Relaxed structures from a DFT study of a single Mo adatom at a close-packed step, with Al in every second site of its edge, of Mo(110)

They can include metastable forms and reference structures, such as a clean host or a free molecule. Learned potentials proposed many of the starting structures, and made any amorphous part.

A clean slab (Al2Mo78), relaxed in r2SCAN+rVV10 with the first 40 atoms held:
80
Lattice="10.8887 0 0 0 11.7612 0 0 0 24.7" pbc="T T F"
Mo 0.907 3.36 2
Mo 3.63 3.36 2
Mo 6.352 3.36 2
Mo 9.074 3.36 2
Mo 1.815 0.84 2.485
Mo 4.537 0.84 2.485
Mo 7.259 0.84 2.485
Mo 9.981 0.84 2.485
Mo 0 10.081 2.97
Mo 2.722 10.081 2.97
Mo 5.444 10.081 2.97
Mo 8.166 10.081 2.97
Mo 0.907 7.561 3.455
Mo 3.63 7.561 3.455
Mo 6.352 7.561 3.455
Mo 9.074 7.561 3.455
Mo 1.815 5.04 3.94
Mo 4.537 5.04 3.94
Mo 7.259 5.04 3.94
Mo 9.981 5.04 3.94
Mo 0 2.52 4.425
Mo 2.722 2.52 4.425
Mo 5.444 2.52 4.425
Mo 8.166 2.52 4.425
Mo 0.907 0 4.91
Mo 3.63 0 4.91
Mo 6.352 0 4.91
Mo 9.074 0 4.91
Mo 1.815 9.241 5.395
Mo 4.537 9.241 5.395
Mo 7.259 9.241 5.395
Mo 9.981 9.241 5.395
Mo 0 6.721 5.88
Mo 2.722 6.721 5.88
Mo 5.444 6.721 5.88
Mo 8.166 6.721 5.88
Mo 0.907 4.2 6.365
Mo 3.63 4.2 6.365
Mo 6.352 4.2 6.365
Mo 9.074 4.2 6.365
Mo 1.802 1.653 6.868
Mo 4.522 1.654 6.864
Mo 7.246 1.653 6.868
Mo 9.967 1.654 6.864
Mo 2.685 10.911 7.366
Mo 5.42 10.904 7.361
Mo 8.129 10.911 7.366
Mo 10.864 10.904 7.361
Mo 0.89 8.386 7.829
Mo 3.606 8.395 7.833
Mo 6.335 8.386 7.829
Mo 9.051 8.395 7.833
Mo 1.804 5.879 8.309
Mo 4.514 5.883 8.314
Mo 7.248 5.879 8.309
Mo 9.959 5.883 8.314
Mo 0.006 3.369 8.732
Mo 5.45 3.369 8.732
Mo 2.758 3.337 8.813
Mo 8.202 3.337 8.813
Mo 3.6 0.791 9.296
Mo 9.045 0.791 9.296
Mo 0.865 0.852 9.339
Mo 6.309 0.852 9.339
Mo 1.827 10.084 9.697
Mo 4.554 10.05 9.689
Mo 7.272 10.084 9.697
Mo 9.998 10.05 9.689
Mo 2.701 7.537 10.17
Mo 8.146 7.537 10.17
Mo 0.011 7.552 10.161
Mo 5.456 7.552 10.161
Mo 0.874 4.975 10.606
Mo 6.319 4.975 10.606
Mo 3.619 5.087 10.616
Mo 9.064 5.087 10.616
Mo 1.915 2.589 10.991
Mo 7.359 2.589 10.991
Al 4.633 2.546 11.146
Al 10.078 2.546 11.146

A clean slab (Al2Mo78), relaxed in PBEsol with the first 40 atoms held:
80
Lattice="10.8412 0 0 0 11.7099 0 0 0 24.5923" pbc="T T F"
Mo 0.903 3.346 1.991
Mo 3.614 3.346 1.991
Mo 6.324 3.346 1.991
Mo 9.034 3.346 1.991
Mo 1.807 0.836 2.474
Mo 4.517 0.836 2.474
Mo 7.228 0.836 2.474
Mo 9.938 0.836 2.474
Mo 0 10.037 2.957
Mo 2.71 10.037 2.957
Mo 5.421 10.037 2.957
Mo 8.131 10.037 2.957
Mo 0.903 7.528 3.44
Mo 3.614 7.528 3.44
Mo 6.324 7.528 3.44
Mo 9.034 7.528 3.44
Mo 1.807 5.018 3.923
Mo 4.517 5.018 3.923
Mo 7.228 5.018 3.923
Mo 9.938 5.018 3.923
Mo 0 2.509 4.406
Mo 2.71 2.509 4.406
Mo 5.421 2.509 4.406
Mo 8.131 2.509 4.406
Mo 0.903 0 4.889
Mo 3.614 0 4.889
Mo 6.324 0 4.889
Mo 9.034 0 4.889
Mo 1.807 9.201 5.372
Mo 4.517 9.201 5.372
Mo 7.228 9.201 5.372
Mo 9.938 9.201 5.372
Mo 0 6.691 5.855
Mo 2.71 6.691 5.855
Mo 5.421 6.691 5.855
Mo 8.131 6.691 5.855
Mo 0.903 4.182 6.337
Mo 3.614 4.182 6.337
Mo 6.324 4.182 6.337
Mo 9.034 4.182 6.337
Mo 1.794 1.647 6.836
Mo 4.502 1.649 6.831
Mo 7.215 1.647 6.836
Mo 9.923 1.649 6.831
Mo 2.675 10.866 7.329
Mo 5.399 10.861 7.327
Mo 8.096 10.866 7.329
Mo 10.819 10.861 7.327
Mo 0.888 8.353 7.791
Mo 3.593 8.36 7.796
Mo 6.308 8.353 7.791
Mo 9.013 8.36 7.796
Mo 1.796 5.854 8.271
Mo 4.497 5.858 8.273
Mo 7.216 5.854 8.271
Mo 9.917 5.858 8.273
Mo 0.004 3.351 8.691
Mo 5.425 3.351 8.691
Mo 2.744 3.322 8.765
Mo 8.165 3.322 8.765
Mo 3.586 0.785 9.248
Mo 9.006 0.785 9.248
Mo 0.865 0.848 9.294
Mo 6.285 0.848 9.294
Mo 4.533 10.007 9.641
Mo 9.954 10.007 9.641
Mo 1.815 10.036 9.651
Mo 7.236 10.036 9.651
Mo 0.009 7.515 10.113
Mo 2.692 7.505 10.118
Mo 5.43 7.515 10.113
Mo 8.112 7.505 10.118
Mo 0.876 4.958 10.553
Mo 6.296 4.958 10.553
Mo 3.61 5.063 10.562
Mo 9.031 5.063 10.562
Mo 1.917 2.582 10.931
Mo 7.338 2.582 10.931
Al 4.625 2.526 11.103
Al 10.046 2.526 11.103

A clean slab (Al2Mo78), relaxed in RPBE with the first 40 atoms held:
80
Lattice="10.9981 0 0 0 11.8794 0 0 0 24.9482" pbc="T T F"
Mo 0.916 3.394 2.02
Mo 3.666 3.394 2.02
Mo 6.415 3.394 2.02
Mo 9.165 3.394 2.02
Mo 1.833 0.849 2.51
Mo 4.583 0.849 2.51
Mo 7.332 0.849 2.51
Mo 10.082 0.849 2.51
Mo 0 10.182 3
Mo 2.75 10.182 3
Mo 5.499 10.182 3
Mo 8.249 10.182 3
Mo 0.916 7.637 3.49
Mo 3.666 7.637 3.49
Mo 6.415 7.637 3.49
Mo 9.165 7.637 3.49
Mo 1.833 5.091 3.98
Mo 4.583 5.091 3.98
Mo 7.332 5.091 3.98
Mo 10.082 5.091 3.98
Mo 0 2.546 4.47
Mo 2.75 2.546 4.47
Mo 5.499 2.546 4.47
Mo 8.249 2.546 4.47
Mo 0.916 0 4.959
Mo 3.666 0 4.959
Mo 6.415 0 4.959
Mo 9.165 0 4.959
Mo 1.833 9.334 5.449
Mo 4.583 9.334 5.449
Mo 7.332 9.334 5.449
Mo 10.082 9.334 5.449
Mo 0 6.788 5.939
Mo 2.75 6.788 5.939
Mo 5.499 6.788 5.939
Mo 8.249 6.788 5.939
Mo 0.916 4.243 6.429
Mo 3.666 4.243 6.429
Mo 6.415 4.243 6.429
Mo 9.165 4.243 6.429
Mo 1.818 1.67 6.936
Mo 4.565 1.671 6.932
Mo 7.317 1.67 6.936
Mo 10.064 1.671 6.932
Mo 2.708 11.023 7.44
Mo 5.472 11.014 7.433
Mo 8.207 11.023 7.44
Mo 10.971 11.014 7.433
Mo 0.899 8.471 7.908
Mo 3.642 8.48 7.912
Mo 6.398 8.471 7.908
Mo 9.141 8.48 7.912
Mo 1.823 5.939 8.395
Mo 4.56 5.943 8.398
Mo 7.322 5.939 8.395
Mo 10.059 5.943 8.398
Mo 0.006 3.404 8.819
Mo 5.506 3.404 8.819
Mo 2.787 3.37 8.904
Mo 8.286 3.37 8.904
Mo 3.641 0.8 9.38
Mo 9.14 0.8 9.38
Mo 0.876 0.866 9.43
Mo 6.375 0.866 9.43
Mo 1.841 10.188 9.785
Mo 4.598 10.155 9.777
Mo 7.34 10.188 9.785
Mo 10.097 10.155 9.777
Mo 0.012 7.629 10.255
Mo 2.729 7.611 10.263
Mo 5.511 7.629 10.255
Mo 8.229 7.611 10.263
Mo 0.885 5.024 10.704
Mo 6.384 5.024 10.704
Mo 3.665 5.137 10.716
Mo 9.165 5.137 10.716
Mo 1.944 2.616 11.097
Mo 7.443 2.616 11.097
Al 4.689 2.565 11.261
Al 10.188 2.565 11.261
